Relaxed point defects in Ta2GaC (P63/mmc)

Each is one defect in a periodic cell, named by the atoms that it adds and removes. Nearby atoms may have rearranged, and its site needn't be the most stable one. Unless it was free, the lattice is the bulk crystal's, which may come from another functional.

One interstitial Be atom (BeC18Ga18Ta36), relaxed in r2SCAN with the lattice free:
73
Lattice="4.6972 8.1358 0 4.6972 -8.1358 0 0 0 -13.4184" pbc="T T T"
C 4.699 2.711 -13.36
Ta 4.699 -4.524 -12.228
Ta 3.13 -1.808 -12.228
Ta 6.267 -1.808 -12.228
Ta 1.554 0.895 -12.245
Ta 4.699 0.891 -12.186
Ta 7.843 0.895 -12.245
Ta 3.123 3.62 -12.186
Ta 6.274 3.62 -12.186
Ta 4.699 6.342 -12.245
Ga 4.699 -6.348 -10.077
Ga 3.151 -3.606 -10.077
Ga 6.246 -3.606 -10.077
Ga 1.551 -0.896 -10.077
Ga 4.699 -0.926 -10.077
Ga 7.847 -0.896 -10.077
Ga 3.09 1.782 -10.077
Ga 6.308 1.782 -10.077
Ga 4.699 4.569 -10.077
Ta 4.699 0.891 -7.969
Ta 3.123 3.62 -7.969
Ta 6.274 3.62 -7.969
Ta 4.699 -4.524 -7.926
Ta 3.13 -1.808 -7.926
Ta 6.267 -1.808 -7.926
Ta 1.554 0.895 -7.909
Ta 7.843 0.895 -7.909
Ta 4.699 6.342 -7.909
C 4.699 2.711 -6.794
C 3.146 -5.429 -6.717
C 6.251 -5.429 -6.717
C 1.57 -2.699 -6.717
C 4.699 -2.713 -6.72
C 7.827 -2.699 -6.717
C 0.002 -0.001 -6.691
C 3.123 -0.011 -6.717
C 6.275 -0.011 -6.717
Ta 3.159 1.822 -5.569
Ta 6.239 1.822 -5.569
Ta 4.699 4.489 -5.569
Ta 3.129 -3.619 -5.523
Ta 6.268 -3.619 -5.523
Ta 4.699 -0.901 -5.523
Ta 4.699 -6.352 -5.423
Ta 1.547 -0.894 -5.423
Ta 7.85 -0.894 -5.423
Ga 4.699 -4.439 -3.368
Ga 3.204 -1.85 -3.368
Ga 6.193 -1.85 -3.368
Be 0.002 -0.001 -3.368
Ga 4.699 0.898 -3.368
Ga 1.88 1.084 -3.368
Ga 7.517 1.084 -3.368
Ga 3.129 3.617 -3.368
Ga 6.269 3.617 -3.368
Ga 4.699 5.965 -3.368
Ta 4.699 -6.352 -1.313
Ta 1.547 -0.894 -1.313
Ta 7.85 -0.894 -1.313
Ta 3.129 -3.619 -1.213
Ta 6.268 -3.619 -1.213
Ta 4.699 -0.901 -1.213
Ta 3.159 1.822 -1.167
Ta 6.239 1.822 -1.167
Ta 4.699 4.489 -1.167
C 3.146 -5.429 -0.019
C 6.251 -5.429 -0.019
C 1.57 -2.699 -0.019
C 4.699 -2.713 -0.016
C 7.827 -2.699 -0.019
C 0.002 -0.001 -0.045
C 3.123 -0.011 -0.019
C 6.275 -0.011 -0.019
